Relaxed structures from a DFT study of the B20 CoSi(001) / 7 atomic planes of N-terminated rock-salt TaN(111) / B20 CoSi(001) junction

They can include metastable forms and reference structures, such as a clean host or a free molecule. Learned potentials proposed many of the starting structures, and made any amorphous part.

The stack (Co99N48Si99Ta36), relaxed in r2SCAN under constraints:
282
Lattice="6.2043 0 0 -3.1022 15.7141 0 0 0 44" pbc="T T F"
Co 4.65 0.257 6.5
Si 3.68 2.484 6.549
Co 1.548 3.4 6.5
Si 0.578 5.627 6.549
Co 4.65 6.543 6.5
Si 3.68 8.77 6.549
Co 1.548 9.686 6.5
Si 0.578 11.913 6.549
Co -1.554 12.829 6.5
Si -2.524 15.055 6.549
Co 2.201 0.913 7.411
Si -0.001 1.9 7.367
Co 5.304 4.056 7.411
Si 3.102 5.043 7.367
Co 2.201 7.199 7.411
Si -0.001 8.185 7.367
Co -0.901 10.341 7.411
Si 3.102 11.328 7.367
Co 2.201 13.484 7.411
Si -0.001 14.471 7.367
Co 0.003 0.002 8.679
Si 4.075 0.918 8.728
Co 3.105 3.145 8.679
Si 0.973 4.061 8.728
Co 0.003 6.288 8.679
Si 4.075 7.204 8.728
Co 3.105 9.431 8.679
Si 0.973 10.347 8.728
Co 0.003 12.573 8.679
Si -2.129 13.489 8.728
Si 1.552 1.503 9.546
Si 4.654 4.645 9.546
Si 1.552 7.788 9.546
Si -1.55 10.931 9.546
Si 1.552 14.074 9.546
Co 5.554 2.489 9.59
Co 2.452 5.632 9.59
Co -0.65 8.775 9.59
Co 2.452 11.918 9.59
Co -0.65 15.061 9.59
Co 1.55 3.388 10.845
Co 4.648 6.563 10.842
Co 4.647 0.237 10.874
Si 3.682 2.443 10.9
Si 0.578 5.631 10.878
Si 3.669 8.806 10.902
Co 1.538 9.713 10.867
Si 0.57 11.92 10.936
Co -1.576 12.834 10.891
Si -2.529 15.048 10.934
Si 0.009 1.875 11.719
Co 5.315 4.04 11.71
Si 3.109 5.039 11.682
Co 2.195 7.234 11.741
Si 0.003 8.219 11.713
Co 2.224 0.879 11.788
Co -0.913 10.352 11.783
Si 3.072 11.354 11.76
Co 2.186 13.479 11.835
Si 0.004 14.47 11.772
Co 3.126 3.119 12.988
Si 0.987 4.059 13.014
Co 0.044 6.329 12.962
Si 4.078 7.249 13.009
Co 3.064 9.465 13.049
Co 0.01 0.026 13.064
Co 0.01 12.608 13.057
Si -2.148 13.555 13.129
Si 4.085 0.836 13.214
Si 0.94 10.351 13.179
Si 4.667 4.629 13.782
Co 2.453 5.647 13.826
Si 1.592 1.464 13.931
Co 5.578 2.45 13.926
Si 1.571 7.832 13.922
Si -1.584 10.911 13.912
Co -0.619 8.767 13.956
Co 2.28 11.939 14.124
Si 1.53 14.073 14.085
Co -0.626 15.069 14.068
Co 4.677 6.504 14.987
Co 1.566 3.426 15.078
Co -1.563 12.787 15.075
Si 3.707 2.548 15.232
Si 0.604 5.582 15.213
Si 3.631 8.709 15.247
Co 4.849 0.129 15.486
Co 1.471 9.675 15.629
Si 0.449 11.892 15.596
Si -2.278 14.995 15.694
Co 5.284 4.063 15.947
Si 3.204 4.949 15.952
Co 2.309 7.014 16.006
Co 2.346 1.068 16.138
Si 0.09 1.916 16.059
Si 0.029 7.821 16.06
Co -1.133 10.198 16.117
Si 3.155 11.449 16.097
N 0.132 12.462 17.313
N -1.694 15.016 17.529
N 1.552 14.965 17.454
N 4.312 4.627 17.649
N 3.014 12.284 17.641
N 2.889 1.943 17.72
N 1.598 9.79 17.658
N -0.15 1.836 17.818
N 2.964 7.249 17.767
N -0.246 7.325 17.769
N -1.694 9.786 17.832
N 1.417 4.58 17.89
Ta 4.403 0.849 18.516
Ta -0.274 3.725 18.459
Ta 1.362 6.39 18.56
Ta 3.007 14.035 18.628
Ta -0.169 14.063 18.648
Ta -1.42 11.652 18.732
Ta 0.01 9.192 18.755
Ta 1.344 11.546 18.828
Ta 2.865 3.552 18.938
Ta 4.421 6.425 18.942
Ta 3.042 8.969 18.932
Ta 1.44 1.014 18.961
N 3.141 0.09 20.047
N 5.885 0.12 20.019
N 4.582 2.873 20.028
N -0.136 5.421 19.981
N 3.047 10.792 20.049
N 1.524 13.374 20.048
N 1.172 2.881 20.05
N 2.909 5.422 20.127
N 1.318 8.048 20.127
N -1.521 8.169 20.095
N -1.724 13.282 20.139
N -0.23 10.664 20.283
Ta 2.901 1.955 21.185
Ta 2.978 7.25 21.246
Ta -0.149 1.875 21.336
Ta -1.727 15.163 21.262
Ta 1.33 4.579 21.415
Ta -0.337 7.113 21.448
Ta -0.041 12.454 21.403
Ta 4.637 4.623 21.452
Ta -1.908 9.726 21.478
Ta 1.46 9.91 21.476
Ta 2.818 12.283 21.5
Ta 1.404 14.987 21.565
N 1.396 6.37 22.52
N 1.421 1.053 22.591
N 4.469 1.17 22.553
N 3.018 3.647 22.556
N -0.2 3.684 22.624
N -1.677 11.57 22.619
N -0.357 14.141 22.623
N 3.025 14.156 22.636
N 4.364 6.368 22.688
N -0.217 8.96 22.665
N 2.863 8.872 22.762
N 1.384 11.495 22.883
Ta 1.343 2.818 23.707
Ta 3.018 0.188 23.813
Ta 2.887 5.434 23.839
Ta 1.37 7.965 23.911
Ta 1.344 13.381 23.884
Ta 4.526 2.903 23.997
Ta -0.229 10.792 24.013
Ta 4.368 8.052 24.092
Ta -1.852 13.444 24.132
N 1.437 4.519 24.849
N -0.244 7.151 24.84
N -0.12 2.015 24.876
N -0.284 12.474 24.939
N 2.971 2.008 24.971
N 4.501 4.565 25.075
N 2.848 7.147 25.117
N -1.627 15.156 25.139
N -1.716 9.786 25.161
N 2.83 12.578 25.19
N 1.208 15.087 25.23
N 1.171 9.6 25.281
Ta 6.017 0.315 25.696
Ta -0.021 5.44 25.685
Ta 2.804 10.674 25.714
Si 3.123 2.104 26.798
Si 0.858 8.917 27.078
Si 0.84 14.995 27.14
Co 4.892 3.575 27.225
Co 1.898 6.705 27.232
Co -1.328 9.851 27.23
Co 1.811 0.216 27.265
Co 2.081 12.8 27.272
Si 0.799 2.493 27.395
Si 3.957 5.69 27.443
Si -2.007 11.984 27.583
Si 3.363 8.262 27.997
Si 0.353 11.408 27.972
Co 5.561 0.865 28.089
Co 2.422 4.093 28.106
Co -0.642 7.309 28.09
Si -2.807 14.462 28.102
Si 0.332 5.135 28.175
Co 2.471 10.376 28.164
Co -0.549 13.55 28.222
Co 3.379 0.031 29.397
Si 1.275 0.961 29.422
Co 0.224 3.17 29.439
Si 4.278 4.036 29.424
Si 1.225 7.297 29.411
Co 0.241 9.497 29.364
Si 1.29 13.537 29.449
Co 3.331 6.351 29.464
Si -1.87 10.36 29.5
Co 3.376 12.601 29.533
Si 4.841 1.556 30.222
Si -1.3 7.852 30.246
Si 1.799 4.685 30.273
Co -0.425 5.683 30.297
Co 2.69 8.829 30.315
Si 1.776 10.982 30.295
Co -0.387 11.954 30.333
Si -1.266 14.145 30.293
Co 2.712 15.126 30.313
Co 2.663 2.531 30.365
Co 1.792 0.314 31.598
Si 0.801 2.523 31.642
Co 4.883 3.455 31.595
Si 3.915 5.671 31.637
Co 1.77 6.605 31.585
Si 0.819 8.816 31.632
Co -1.3 9.729 31.611
Co 1.793 12.89 31.619
Si 0.828 15.11 31.628
Si -2.263 11.953 31.672
Si 0.232 5.096 32.443
Si 3.341 8.231 32.449
Co 5.536 0.967 32.492
Si 3.343 1.955 32.457
Co 2.435 4.116 32.502
Co -0.664 7.248 32.487
Co 2.439 10.386 32.501
Si 0.249 11.385 32.464
Co -0.655 13.541 32.502
Si -2.86 14.531 32.455
Co 3.349 0.054 33.771
Si 1.217 0.971 33.82
Co 0.247 3.197 33.771
Si 4.319 4.113 33.82
Co 3.349 6.34 33.771
Si 1.217 7.256 33.82
Co 0.247 9.483 33.771
Si -1.885 10.399 33.82
Co 3.349 12.626 33.771
Si 1.217 13.542 33.82
Si 4.898 1.555 34.638
Si 1.796 4.698 34.638
Si -1.307 7.841 34.638
Si 1.796 10.983 34.638
Si -1.307 14.126 34.638
Co 2.696 2.542 34.682
Co -0.406 5.685 34.682
Co 2.696 8.827 34.682
Co -0.406 11.97 34.682
Co 2.696 15.113 34.682
Co 1.792 0.31 35.95
Si 0.822 2.537 35.999
Co 4.894 3.453 35.95
Si 3.924 5.679 35.999
Co 1.792 6.595 35.95
Si 0.822 8.822 35.999
Co -1.31 9.738 35.95
Si -2.28 11.965 35.999
Co 1.792 12.881 35.95
Si 0.822 15.108 35.999
Si 3.345 1.952 36.817
Si 0.243 5.095 36.817
Si 3.345 8.238 36.817
Si 0.243 11.381 36.817
Si -2.859 14.523 36.817
Co 5.547 0.965 36.861
Co 2.445 4.108 36.861
Co -0.657 7.251 36.861
Co 2.445 10.394 36.861
Co -0.657 13.537 36.861

The stack (Co100N48Si100Ta36), relaxed in r2SCAN under constraints:
284
Lattice="6.2043 0 0 -3.1022 15.7141 0 0 0 44" pbc="T T F"
Co 4.65 0.257 6.5
Si 3.68 2.484 6.549
Co 1.548 3.4 6.5
Si 0.578 5.627 6.549
Co 4.65 6.543 6.5
Si 3.68 8.77 6.549
Co 1.548 9.686 6.5
Si 0.578 11.913 6.549
Co -1.554 12.829 6.5
Si -2.524 15.055 6.549
Co 2.201 0.913 7.411
Si -0.001 1.9 7.367
Co 5.304 4.056 7.411
Si 3.102 5.043 7.367
Co 2.201 7.199 7.411
Si -0.001 8.185 7.367
Co -0.901 10.341 7.411
Si 3.102 11.328 7.367
Co 2.201 13.484 7.411
Si -0.001 14.471 7.367
Co 0.003 0.002 8.679
Si 4.075 0.918 8.728
Co 3.105 3.145 8.679
Si 0.973 4.061 8.728
Co 0.003 6.288 8.679
Si 4.075 7.204 8.728
Co 3.105 9.431 8.679
Si 0.973 10.347 8.728
Co 0.003 12.573 8.679
Si -2.129 13.489 8.728
Si 1.552 1.503 9.546
Si 4.654 4.645 9.546
Si 1.552 7.788 9.546
Si -1.55 10.931 9.546
Si 1.552 14.074 9.546
Co 5.554 2.489 9.59
Co 2.452 5.632 9.59
Co -0.65 8.775 9.59
Co 2.452 11.918 9.59
Co -0.65 15.061 9.59
Co 4.644 0.253 10.88
Si 3.678 2.473 10.906
Co 1.547 3.397 10.859
Si 0.573 5.622 10.895
Co 4.65 6.547 10.853
Si 3.678 8.781 10.897
Co 1.546 9.706 10.858
Si 0.571 11.935 10.922
Co -1.558 12.847 10.885
Si -2.528 15.047 10.931
Si 0.002 1.89 11.726
Co 5.299 4.051 11.745
Si 3.108 5.039 11.713
Co 2.203 7.195 11.729
Si 0.005 8.193 11.701
Si 3.103 11.352 11.74
Co 2.196 0.901 11.773
Co -0.909 10.366 11.759
Co 2.193 13.486 11.793
Si -0.01 14.478 11.761
Co 3.129 3.149 13.028
Co 0.021 6.289 13.009
Si 4.074 7.2 13.05
Co 3.135 9.454 13.008
Co 0.02 0.001 13.065
Si 4.069 0.922 13.097
Si 0.979 4.073 13.06
Si 0.977 10.383 13.064
Co 0.004 12.604 13.079
Si -2.143 13.493 13.174
Si 1.592 7.766 13.846
Si 1.57 1.494 13.927
Co 5.557 2.514 13.922
Si 4.671 4.629 13.907
Co 2.457 5.619 13.928
Co -0.656 8.788 13.858
Si -1.542 10.923 13.961
Co 2.455 11.903 13.994
Si 1.568 14.042 13.98
Co -0.694 15.09 14.075
Co 1.59 3.4 15.123
Co 4.627 6.506 15.123
Co 1.591 9.639 15.082
Co 4.644 0.268 15.161
Si 0.587 5.598 15.313
Si 3.69 8.708 15.312
Co -1.574 12.787 15.3
Si 3.694 2.523 15.351
Si 0.555 11.853 15.351
Si -2.6 14.996 15.463
Si 0.034 8.016 15.853
Si 0.012 1.847 15.987
Co -0.78 4.024 16.131
Co 2.128 7.124 16.077
Co -0.752 10.1 16.118
Si 0.05 14.411 16.128
Si 3.151 4.95 16.154
Co 2.169 1.059 16.291
Si 3.161 10.998 16.255
Co 2.081 13.255 16.278
N -0.187 15.237 17.703
N -0.084 4.693 17.874
N 3.052 4.701 17.946
N 1.502 7.518 17.918
N 0.065 10.226 17.925
N 1.538 2.036 17.978
N 4.68 7.424 17.989
N 2.953 10.304 17.974
N 4.679 2.103 18.102
N 1.566 12.731 18.085
N -1.526 12.732 18.188
N 3.107 15.259 18.239
Ta -1.564 9.313 18.471
Ta 3.074 6.578 18.704
Ta 3.108 1.202 19.024
Ta 1.433 14.55 19.05
Ta 0.008 1.348 19.132
Ta 4.683 3.897 19.086
Ta 1.403 3.957 19.062
Ta 0.006 6.515 19.122
Ta 1.502 9.206 19.139
Ta 0.023 11.922 19.079
Ta -1.509 14.484 19.201
Ta 3.143 11.952 19.303
N -0.192 8.426 20.116
N 4.478 5.806 20.233
N -1.517 10.805 20.205
N 3.04 3.02 20.27
N 1.692 5.684 20.319
N 3.108 8.324 20.271
N 1.478 0.478 20.514
N 0.055 2.959 20.504
N 1.515 10.978 20.466
N 3.076 13.692 20.508
N 4.708 0.443 20.565
N 0.075 13.548 20.574
Ta -0.094 4.849 21.441
Ta 1.416 7.472 21.448
Ta -1.486 7.534 21.541
Ta 3.242 4.757 21.644
Ta -0.109 10.019 21.609
Ta 3.214 10.107 21.629
Ta 4.558 2.271 21.711
Ta -1.561 12.545 21.713
Ta 1.734 2.173 21.782
Ta -0.056 15.435 21.764
Ta 1.711 12.689 21.899
Ta 3.117 15.238 21.939
N 3.123 6.638 22.744
N 1.519 4.023 22.838
N 0.024 6.48 22.848
N 1.598 9.137 22.808
N -0.028 1.413 23.029
N 4.757 4.072 23.009
N -1.575 9.288 23.02
N -0.006 11.775 22.985
N -1.418 14.327 23.034
N 1.457 14.514 23.042
N 3.355 1.286 23.135
N 3.344 11.731 23.149
Ta 1.704 5.741 24.137
Ta 0.012 8.279 24.144
Ta 1.626 10.873 24.082
Ta 3.122 3.081 24.239
Ta 1.683 0.563 24.276
Ta 0.078 3.158 24.274
Ta 4.752 5.848 24.344
Ta 3.235 8.199 24.276
Ta 3.121 13.595 24.271
Ta 0.175 13.563 24.444
Ta 4.877 0.339 24.598
Ta -1.529 10.918 24.717
N 3.172 4.892 25.135
N 1.576 7.493 25.099
N 0.098 9.999 25.18
N 0.037 15.332 25.3
N 4.719 2.345 25.379
N 1.591 2.39 25.406
N 0.199 5.018 25.427
N 3.067 9.974 25.374
N 1.599 12.471 25.434
N -1.45 12.747 25.374
N -1.467 7.548 25.638
N -2.822 15.273 25.662
Si 4.33 2.122 27.14
Si 1.028 5.086 27.132
Co 2.271 9.517 27.143
Si 1.249 11.802 27.122
Co 2.081 2.963 27.206
Co -1.018 6.279 27.156
Co -1.014 12.623 27.243
Si 4.316 8.414 27.253
Si -1.954 14.754 27.277
Co 2.137 15.68 27.277
Si 3.542 4.736 27.882
Si 0.609 7.962 27.963
Co -0.378 10.095 28.024
Si 3.612 11.139 28.026
Si 0.502 14.23 28.017
Si 0.467 1.627 28.067
Co 2.684 6.88 28.113
Co 2.701 0.632 28.179
Co -0.468 3.738 28.213
Co 2.704 13.257 28.254
Co 0.487 6.005 29.301
Si 1.493 10.081 29.337
Si 4.574 0.632 29.424
Co 3.57 2.871 29.355
Si 1.455 3.761 29.395
Si 4.576 6.904 29.367
Co 3.623 9.149 29.356
Co 0.504 12.292 29.361
Si -1.61 13.217 29.438
Co -2.596 15.454 29.427
Si 5.1 4.378 30.243
Si 2.033 7.51 30.198
Co -0.155 8.499 30.241
Si -1.039 10.661 30.189
Si 2.038 1.242 30.253
Co -0.194 2.204 30.313
Co 2.909 5.342 30.256
Co 2.925 11.629 30.288
Si 2.015 13.812 30.28
Co -0.175 14.784 30.311
Co -1.076 6.281 31.537
Co 2.034 9.412 31.525
Si 4.146 2.222 31.601
Co 2.025 3.146 31.557
Si 1.047 5.364 31.575
Si 4.167 8.497 31.574
Si 1.06 11.63 31.595
Co -1.064 12.547 31.562
Si -2.045 14.782 31.617
Co 2.025 15.711 31.579
Si 0.482 1.641 32.424
Si 3.576 4.783 32.406
Co 2.678 6.934 32.44
Si 0.483 7.919 32.393
Co -0.419 10.065 32.443
Si 3.59 11.053 32.408
Si 0.48 14.205 32.427
Co 2.677 0.652 32.464
Co -0.427 3.8 32.453
Co 2.678 13.21 32.463
Co 3.589 2.877 33.726
Co 0.487 6.019 33.726
Co 3.589 9.162 33.726
Co 0.487 12.305 33.726
Co -2.615 15.448 33.726
Si 4.559 0.65 33.775
Si 1.457 3.793 33.775
Si 4.559 6.935 33.775
Si 1.457 10.078 33.775
Si -1.645 13.221 33.775
Si 2.035 1.234 34.593
Co -0.167 2.221 34.637
Si 5.137 4.377 34.593
Co 2.935 5.364 34.637
Si 2.035 7.52 34.593
Co -0.167 8.507 34.637
Si -1.067 10.663 34.593
Co 2.935 11.649 34.637
Si 2.035 13.805 34.593
Co -0.167 14.792 34.637
Co 2.032 3.132 35.905
Co -1.071 6.275 35.905
Co 2.032 9.417 35.905
Co -1.071 12.56 35.905
Co 2.032 15.703 35.905
Si 4.164 2.216 35.954
Si 1.062 5.359 35.954
Si 4.164 8.501 35.954
Si 1.062 11.644 35.954
Si -2.041 14.787 35.954
Co 2.685 0.645 36.816
Si 0.483 1.631 36.772
Co -0.417 3.787 36.816
Si 3.585 4.774 36.772
Co 2.685 6.93 36.816
Si 0.483 7.917 36.772
Co -0.417 10.073 36.816
Si 3.585 11.06 36.772
Co 2.685 13.216 36.816
Si 0.483 14.203 36.772

The stack (Co101N48Si101Ta36), relaxed in r2SCAN under constraints:
286
Lattice="6.2043 0 0 -3.1022 15.7141 0 0 0 44" pbc="T T F"
Co 4.65 0.257 6.5
Si 3.68 2.484 6.549
Co 1.548 3.4 6.5
Si 0.578 5.627 6.549
Co 4.65 6.543 6.5
Si 3.68 8.77 6.549
Co 1.548 9.686 6.5
Si 0.578 11.913 6.549
Co -1.554 12.829 6.5
Si -2.524 15.055 6.549
Co 2.201 0.913 7.411
Si -0.001 1.9 7.367
Co 5.304 4.056 7.411
Si 3.102 5.043 7.367
Co 2.201 7.199 7.411
Si -0.001 8.185 7.367
Co -0.901 10.341 7.411
Si 3.102 11.328 7.367
Co 2.201 13.484 7.411
Si -0.001 14.471 7.367
Co 0.003 0.002 8.679
Si 4.075 0.918 8.728
Co 3.105 3.145 8.679
Si 0.973 4.061 8.728
Co 0.003 6.288 8.679
Si 4.075 7.204 8.728
Co 3.105 9.431 8.679
Si 0.973 10.347 8.728
Co 0.003 12.573 8.679
Si -2.129 13.489 8.728
Si 1.552 1.503 9.546
Si 4.654 4.645 9.546
Si 1.552 7.788 9.546
Si -1.55 10.931 9.546
Si 1.552 14.074 9.546
Co 5.554 2.489 9.59
Co 2.452 5.632 9.59
Co -0.65 8.775 9.59
Co 2.452 11.918 9.59
Co -0.65 15.061 9.59
Co 1.538 3.412 10.848
Co 4.642 0.25 10.854
Si 3.668 2.482 10.887
Si 0.577 5.646 10.9
Co 4.649 6.566 10.864
Si 3.682 8.798 10.929
Co 1.549 9.697 10.882
Si 0.578 11.888 10.927
Co -1.573 12.812 10.876
Si -2.533 15.03 10.901
Co 2.187 0.899 11.734
Si -0.004 1.895 11.7
Co 5.29 4.066 11.725
Si 3.091 5.063 11.71
Si 0.016 8.217 11.743
Si -0.004 14.455 11.726
Co 2.208 7.229 11.784
Co -0.894 10.328 11.805
Si 3.094 11.33 11.784
Co 2.198 13.463 11.782
Si 4.059 0.913 13.032
Co 3.076 3.144 12.987
Si 0.95 4.079 13.045
Co 0.05 6.341 13.013
Co 0.014 12.57 13.01
Co -3.094 15.704 13.007
Si 4.089 7.238 13.08
Co 3.093 9.453 13.095
Si -2.136 13.46 13.11
Si 0.972 10.357 13.255
Si 4.63 4.645 13.821
Si 1.564 1.478 13.869
Co 5.514 2.489 13.86
Co 2.447 5.63 13.921
Si 1.607 7.844 14.01
Co -0.571 8.74 14.032
Si -1.5 10.903 13.994
Si 1.506 14.017 13.953
Co -0.659 15.073 13.956
Co 2.417 11.913 14.109
Co 4.634 0.286 15.083
Co 1.447 3.323 15.144
Co 4.701 6.492 15.088
Si 3.637 2.51 15.236
Co -1.513 12.806 15.179
Si -2.545 15.058 15.237
Si 0.579 5.579 15.25
Si 3.681 8.728 15.278
Si 0.007 1.685 15.952
Co 5.2 4.019 15.975
Co 1.674 9.751 15.966
Si 3.032 4.834 16.09
Co 2.396 7.05 16.094
Si -0.098 14.437 16.148
Co 2.375 0.944 16.18
Si 0.124 7.856 16.192
Co -1.007 10.181 16.218
Si 0.508 11.943 16.246
Co 2.139 13.705 16.175
Si 3.233 11.534 16.287
Ta 0.611 3.497 17.685
N 2.35 4.473 17.761
N -1.009 14.631 17.841
N 0.32 1.558 17.871
N 3.418 1.579 17.851
N 5.025 4.278 17.909
N 3.431 6.931 17.9
N 0.262 7.099 17.859
N 1.88 14.624 17.935
N -1.191 9.455 18.009
N 1.837 9.587 17.953
N 3.326 12.013 18.05
N 0.446 12.104 18.081
Ta 3.347 8.633 18.841
Ta -1.188 11.224 18.825
Ta -2.684 13.941 18.77
Ta 4.996 0.73 18.948
Ta 3.552 3.267 19.01
Ta -1.097 6.039 19.016
Ta 1.854 6.112 18.988
Ta 1.931 0.724 19.115
Ta 0.402 8.672 19.259
Ta 1.856 11.192 19.328
Ta 0.346 13.861 19.289
N 0.437 4.926 20.003
N 1.921 2.585 20.156
N 3.468 5.208 20.303
N -1.307 7.808 20.34
N 3.543 10.343 20.328
N -2.863 15.451 20.305
N 3.612 0.003 20.357
N 4.97 2.456 20.351
N 2.075 7.766 20.377
N 0.146 10.421 20.428
N -1.302 12.893 20.361
N 2.011 13.045 20.385
Ta 0.454 1.64 21.43
Ta 1.818 4.294 21.446
Ta 5.176 4.341 21.381
Ta 0.371 6.796 21.376
Ta -1.185 14.787 21.48
Ta 3.346 1.658 21.659
Ta -1.328 9.502 21.735
Ta 1.912 9.559 21.68
Ta 0.373 12.09 21.711
Ta 3.392 12.054 21.719
Ta 3.539 6.943 21.793
Ta 1.816 14.667 21.784
N 3.507 3.543 22.618
N 5.088 0.816 22.832
N 0.314 3.412 22.794
N -1.038 5.958 22.834
N 1.784 5.978 22.808
N 0.333 8.547 22.831
N 1.657 0.658 22.948
N 0.108 13.797 22.919
N -2.707 13.952 22.932
N -1.305 11.293 23.041
N 3.412 8.84 23.088
N 2.037 11.211 23.074
Ta 1.958 2.55 23.93
Ta 3.434 5.134 23.983
Ta 0.347 15.604 24.003
Ta 4.793 2.56 24.065
Ta 1.912 7.698 24.093
Ta 0.355 10.447 24.126
Ta 1.82 13.077 24.118
Ta -1.244 7.684 24.177
Ta 0.152 5.132 24.357
Ta -1.147 13.053 24.431
Ta -2.746 15.711 24.586
Ta 3.468 10.285 24.773
N 1.863 4.255 25.119
N 3.365 1.628 25.207
N 0.262 1.893 25.204
N 1.717 9.489 25.181
N 1.843 14.833 25.182
N 4.914 4.215 25.328
N 0.38 6.815 25.282
N -1.048 9.442 25.339
N 3.479 6.84 25.399
N 0.372 12.19 25.381
N 3.45 12.2 25.415
N -1.196 14.824 25.401
Co 2.424 8.408 26.458
Si 3.402 1.455 26.945
Si 1.996 4.327 26.883
Si 0.24 1.972 26.997
Si 3.541 6.15 27.096
Co 4.283 3.714 27.162
Co -1.635 9.628 27.238
Si 3.498 11.839 27.245
Co 1.183 6.423 27.337
Co 1.272 12.667 27.347
Co -1.614 15.647 27.257
Si 0.436 8.654 27.51
Si 0.481 14.76 27.508
Co 2.029 2.569 28.141
Si -0.392 5.027 28.113
Si -0.236 11.209 28.114
Si 2.915 14.286 28.101
Co 5.11 0.657 28.231
Co 2.079 10.269 28.28
Co -1.165 13.313 28.34
Co -1.098 7.178 28.408
Si 3.075 8.18 28.451
Co -0.243 3.053 29.409
Si 3.699 3.936 29.417
Si 0.825 0.878 29.454
Co 2.853 12.449 29.525
Co -0.216 15.611 29.524
Co 2.877 6.177 29.568
Si 0.793 7.06 29.591
Co -0.224 9.361 29.571
Si 3.886 10.293 29.596
Si 0.742 13.343 29.58
Si 4.405 1.424 30.292
Si 1.35 4.51 30.291
Co -0.892 5.481 30.423
Si 1.327 10.84 30.388
Si -1.81 13.982 30.382
Co 2.199 14.951 30.413
Co 2.193 2.4 30.533
Si 4.452 7.666 30.487
Co 2.226 8.68 30.489
Co -0.878 11.809 30.457
Co 1.302 0.154 31.681
Si 0.31 2.371 31.72
Co 4.419 3.29 31.651
Si 3.445 5.494 31.742
Co 1.318 6.426 31.726
Co -1.78 9.597 31.739
Co 1.324 12.736 31.722
Si 0.339 14.967 31.737
Si 0.349 8.66 31.775
Si 3.45 11.821 31.762
Si -0.219 4.914 32.546
Co 5.068 0.816 32.598
Si 2.883 1.792 32.58
Co 1.978 3.952 32.616
Co -1.132 7.07 32.625
Si 2.876 8.079 32.59
Co 1.972 10.244 32.615
Si -0.223 11.234 32.582
Co -1.136 13.396 32.607
Si 2.865 14.381 32.559
Si 0.746 0.81 33.933
Co -0.224 3.037 33.884
Si 3.848 3.953 33.933
Co 2.879 6.18 33.884
Si 0.746 7.096 33.933
Co -0.224 9.323 33.884
Si 3.848 10.239 33.933
Co 2.879 12.466 33.884
Si 0.746 13.382 33.933
Co -0.224 15.608 33.884
Si 4.427 1.395 34.751
Co 2.225 2.382 34.795
Si 1.325 4.538 34.751
Co -0.877 5.524 34.795
Si 4.427 7.68 34.751
Co 2.225 8.667 34.795
Si 1.325 10.823 34.751
Co -0.877 11.81 34.795
Si -1.777 13.966 34.751
Co 2.225 14.953 34.795
Co 1.321 0.15 36.063
Si 0.351 2.376 36.112
Co 4.423 3.292 36.063
Si 3.453 5.519 36.112
Co 1.321 6.435 36.063
Si 0.351 8.662 36.112
Co -1.781 9.578 36.063
Si 3.453 11.805 36.112
Co 1.321 12.721 36.063
Si 0.351 14.948 36.112
Si 2.875 1.792 36.93
Si -0.227 4.935 36.93
Si 2.875 8.078 36.93
Si -0.227 11.22 36.93
Si 2.875 14.363 36.93
Co 5.077 0.805 36.974
Co 1.975 3.948 36.974
Co -1.128 7.091 36.974
Co 1.975 10.234 36.974
Co -1.128 13.376 36.974
